Relaxed structures from a DFT study of atomic O adsorbed on Al-terminated θ-CuAl2(001) precovered with 10.9 O per nm²

They can include metastable forms and reference structures, such as a clean host or a free molecule. Learned potentials proposed many of the starting structures, and made any amorphous part.

A slab (Al64Cu24O17), relaxed in rev-vdW-DF2 with the first 48 atoms held:
105
Lattice="12.0884 0 0 0 12.0884 0 0 0 22.5" pbc="T T F"
Al 3.979 0.957 6
Al 10.023 0.957 6
Al 0.957 2.065 6
Al 7.001 2.065 6
Al 5.088 3.979 6
Al 11.132 3.979 6
Al 2.065 5.088 6
Al 8.11 5.088 6
Al 3.979 7.001 6
Al 10.023 7.001 6
Al 0.957 8.11 6
Al 7.001 8.11 6
Al 5.088 10.023 6
Al 11.132 10.023 6
Al 2.065 11.132 6
Al 8.11 11.132 6
Cu 0 0 7.218
Cu 6.044 0 7.218
Cu 3.022 3.022 7.218
Cu 9.066 3.022 7.218
Cu 0 6.044 7.218
Cu 6.044 6.044 7.218
Cu 3.022 9.066 7.218
Cu 9.066 9.066 7.218
Al 2.065 0.957 8.435
Al 8.11 0.957 8.435
Al 5.088 2.065 8.435
Al 11.132 2.065 8.435
Al 0.957 3.979 8.435
Al 7.001 3.979 8.435
Al 3.979 5.088 8.435
Al 10.023 5.088 8.435
Al 2.065 7.001 8.435
Al 8.11 7.001 8.435
Al 5.088 8.11 8.435
Al 11.132 8.11 8.435
Al 0.957 10.023 8.435
Al 7.001 10.023 8.435
Al 3.979 11.132 8.435
Al 10.023 11.132 8.435
Cu 0 0 9.653
Cu 6.044 0 9.653
Cu 3.022 3.022 9.653
Cu 9.066 3.022 9.653
Cu 0 6.044 9.653
Cu 6.044 6.044 9.653
Cu 3.022 9.066 9.653
Cu 9.066 9.066 9.653
Al 2.017 5.1 10.718
Al 7.043 2.025 10.805
Al 0.984 2.111 10.803
Al 8.086 5.118 10.847
Al 3.988 6.972 10.824
Al 6.995 8.108 10.78
Al 0.918 8.163 10.753
Al 2.102 11.107 10.795
Al 5.131 4.006 10.866
Al 8.109 11.165 10.854
Al 4.022 1.057 10.978
Al 10.177 1.064 11.047
Al 11.037 4.084 11.05
Al 10.081 7.099 10.963
Al 5.037 10.09 10.968
Al 11.035 10.196 11.103
Cu 6.075 0.057 11.987
Cu 3.042 3.238 12.033
Cu 6.027 6.11 11.988
Cu 3.028 8.964 12.027
Cu 0.059 6.136 12.076
Cu 0.33 0.095 12.207
Cu 9.058 3.1 12.158
Cu 9.061 9.118 12.155
Al 1.568 4.739 13.406
Al 1.548 7.549 13.413
Al 1.588 10.463 13.514
Al 1.559 1.815 13.571
Al 7.065 1.513 13.73
O 7.674 3.176 13.801
Al 6.829 4.727 13.803
Al 4.388 6.169 13.849
Al 6.825 7.596 13.769
O 7.68 9.143 13.794
Al 7.088 10.812 13.761
Al 4.268 2.89 14.098
Al 4.304 9.453 14.051
O 0.686 3.328 14.205
Al 10.947 3.279 14.222
O 2.598 6.148 14.162
O 0.677 9.002 14.193
Al 10.946 9.149 14.231
Al 4.298 0.12 14.403
O 8.099 0.137 14.416
Al 9.891 0.162 14.481
O 5.09 4.525 14.526
O 7.776 6.176 14.537
O 5.102 7.812 14.491
O 3.066 10.815 14.509
O 3.043 1.501 14.572
O 5.47 1.585 14.582
O 5.489 10.755 14.62
Al 9.565 6.203 14.684
O 10.539 1.699 14.764
O 10.547 10.723 14.794
O 10.285 4.7 14.908
O 10.264 7.72 14.883

A slab (Al64Cu24O17), relaxed in rev-vdW-DF2 with the first 48 atoms held:
105
Lattice="12.0884 0 0 0 12.0884 0 0 0 22.5" pbc="T T F"
Al 3.979 0.957 6
Al 10.023 0.957 6
Al 0.957 2.065 6
Al 7.001 2.065 6
Al 5.088 3.979 6
Al 11.132 3.979 6
Al 2.065 5.088 6
Al 8.11 5.088 6
Al 3.979 7.001 6
Al 10.023 7.001 6
Al 0.957 8.11 6
Al 7.001 8.11 6
Al 5.088 10.023 6
Al 11.132 10.023 6
Al 2.065 11.132 6
Al 8.11 11.132 6
Cu 0 0 7.218
Cu 6.044 0 7.218
Cu 3.022 3.022 7.218
Cu 9.066 3.022 7.218
Cu 0 6.044 7.218
Cu 6.044 6.044 7.218
Cu 3.022 9.066 7.218
Cu 9.066 9.066 7.218
Al 2.065 0.957 8.435
Al 8.11 0.957 8.435
Al 5.088 2.065 8.435
Al 11.132 2.065 8.435
Al 0.957 3.979 8.435
Al 7.001 3.979 8.435
Al 3.979 5.088 8.435
Al 10.023 5.088 8.435
Al 2.065 7.001 8.435
Al 8.11 7.001 8.435
Al 5.088 8.11 8.435
Al 11.132 8.11 8.435
Al 0.957 10.023 8.435
Al 7.001 10.023 8.435
Al 3.979 11.132 8.435
Al 10.023 11.132 8.435
Cu 0 0 9.653
Cu 6.044 0 9.653
Cu 3.022 3.022 9.653
Cu 9.066 3.022 9.653
Cu 0 6.044 9.653
Cu 6.044 6.044 9.653
Cu 3.022 9.066 9.653
Cu 9.066 9.066 9.653
Al 7.047 2.077 10.742
Al 2.054 5.058 10.797
Al 8.126 5.106 10.756
Al 7.034 8.027 10.827
Al 2.039 11.138 10.755
Al 8.08 11.2 10.807
Al 4.004 0.996 10.896
Al 5.087 3.983 10.854
Al 11.161 3.968 10.899
Al 4.016 7.045 10.939
Al 1.058 8.092 10.891
Al 11.112 10.048 10.908
Al 5.135 10.078 10.926
Al 10.12 1.059 11.044
Al 1.053 1.931 11.04
Al 10.128 7.083 11.039
Cu 6.064 0.168 12.05
Cu 3.055 3.098 11.995
Cu 9.046 3.122 12.083
Cu 6.034 5.993 12.053
Cu 12.086 6.044 12.137
Cu 3.115 9.195 12.051
Cu 9.023 9.178 12.059
Cu 12.034 12.011 12.161
Al 7.548 1.711 13.429
Al 7.552 4.598 13.399
Al 1.592 10.66 13.397
Al 7.419 7.587 13.659
Al 1.879 7.769 13.726
Al 2.329 1.667 13.849
Al 4.77 3.282 13.834
Al 2.187 4.531 13.793
O 1.314 6.075 13.784
O 7.966 9.3 13.796
Al 7.163 10.898 13.782
Al 4.492 0.051 13.941
O 6.561 3.188 14.15
Al 4.674 6.377 14.072
Al 4.6 9.033 14.083
O 8.374 6.092 14.184
Al 10.204 6.106 14.188
O 2.645 11.939 14.155
Al 10.168 0.134 14.293
O 8.297 0.215 14.267
O 0.909 9.206 14.361
O 3.905 4.785 14.533
O 5.851 7.745 14.512
O 4.104 1.763 14.556
O 1.268 3.068 14.555
Al 11.547 3.085 14.621
O 3.441 7.651 14.605
Al 11.231 9.202 14.634
O 5.39 10.63 14.574
O 10.836 4.612 14.756
O 10.643 7.637 14.824
O 10.819 1.596 14.927
O 10.567 10.704 14.995

A slab (Al64Cu24O16), relaxed in rev-vdW-DF2 with the first 48 atoms held:
104
Lattice="12.0884 0 0 0 12.0884 0 0 0 22.5" pbc="T T F"
Al 3.979 0.957 6
Al 10.023 0.957 6
Al 0.957 2.065 6
Al 7.001 2.065 6
Al 5.088 3.979 6
Al 11.132 3.979 6
Al 2.065 5.088 6
Al 8.11 5.088 6
Al 3.979 7.001 6
Al 10.023 7.001 6
Al 0.957 8.11 6
Al 7.001 8.11 6
Al 5.088 10.023 6
Al 11.132 10.023 6
Al 2.065 11.132 6
Al 8.11 11.132 6
Cu 0 0 7.218
Cu 6.044 0 7.218
Cu 3.022 3.022 7.218
Cu 9.066 3.022 7.218
Cu 0 6.044 7.218
Cu 6.044 6.044 7.218
Cu 3.022 9.066 7.218
Cu 9.066 9.066 7.218
Al 2.065 0.957 8.435
Al 8.11 0.957 8.435
Al 5.088 2.065 8.435
Al 11.132 2.065 8.435
Al 0.957 3.979 8.435
Al 7.001 3.979 8.435
Al 3.979 5.088 8.435
Al 10.023 5.088 8.435
Al 2.065 7.001 8.435
Al 8.11 7.001 8.435
Al 5.088 8.11 8.435
Al 11.132 8.11 8.435
Al 0.957 10.023 8.435
Al 7.001 10.023 8.435
Al 3.979 11.132 8.435
Al 10.023 11.132 8.435
Cu 0 0 9.653
Cu 6.044 0 9.653
Cu 3.022 3.022 9.653
Cu 9.066 3.022 9.653
Cu 0 6.044 9.653
Cu 6.044 6.044 9.653
Cu 3.022 9.066 9.653
Cu 9.066 9.066 9.653
Al 2.024 5.112 10.711
Al 7.023 2.03 10.759
Al 0.989 2.121 10.813
Al 8.108 5.13 10.836
Al 4.012 6.95 10.823
Al 0.923 8.139 10.764
Al 7.001 8.124 10.778
Al 2.067 11.064 10.791
Al 3.926 1.01 10.886
Al 5.145 4.016 10.879
Al 5.039 10.062 10.949
Al 8.042 11.164 10.897
Al 10.178 1.035 11.045
Al 11.056 4.072 11.023
Al 10.101 7.105 10.98
Al 11.059 10.189 11.084
Cu 5.919 0.11 12.034
Cu 3.058 3.262 12.004
Cu 6.077 6.125 11.982
Cu 3.045 8.905 12.019
Cu 9.049 3.08 12.125
Cu 0.073 6.095 12.096
Cu 9.069 9.136 12.141
Cu 0.379 0.129 12.234
Al 1.632 4.715 13.42
Al 1.57 7.516 13.422
Al 1.562 10.419 13.468
Al 1.779 1.828 13.575
Al 7.027 1.623 13.664
Al 7.096 10.81 13.721
O 7.834 3.217 13.804
Al 6.925 4.741 13.783
Al 6.894 7.586 13.774
O 7.724 9.149 13.784
Al 4.543 2.871 13.883
Al 4.442 6.146 13.853
Al 4.32 12.015 14.018
Al 4.319 9.335 14.059
O 2.648 6.124 14.165
O 0.671 8.977 14.179
Al 10.943 9.146 14.22
O 8.068 0.19 14.315
O 0.82 3.282 14.275
Al 11.088 3.257 14.308
Al 9.875 0.187 14.358
O 3.071 10.72 14.409
O 3.39 1.45 14.472
O 5.196 4.552 14.508
O 7.866 6.171 14.526
O 5.167 7.756 14.518
O 5.504 10.661 14.579
O 10.561 1.69 14.735
Al 9.654 6.189 14.675
O 10.505 10.736 14.704
O 10.413 4.703 14.914
O 10.297 7.722 14.913
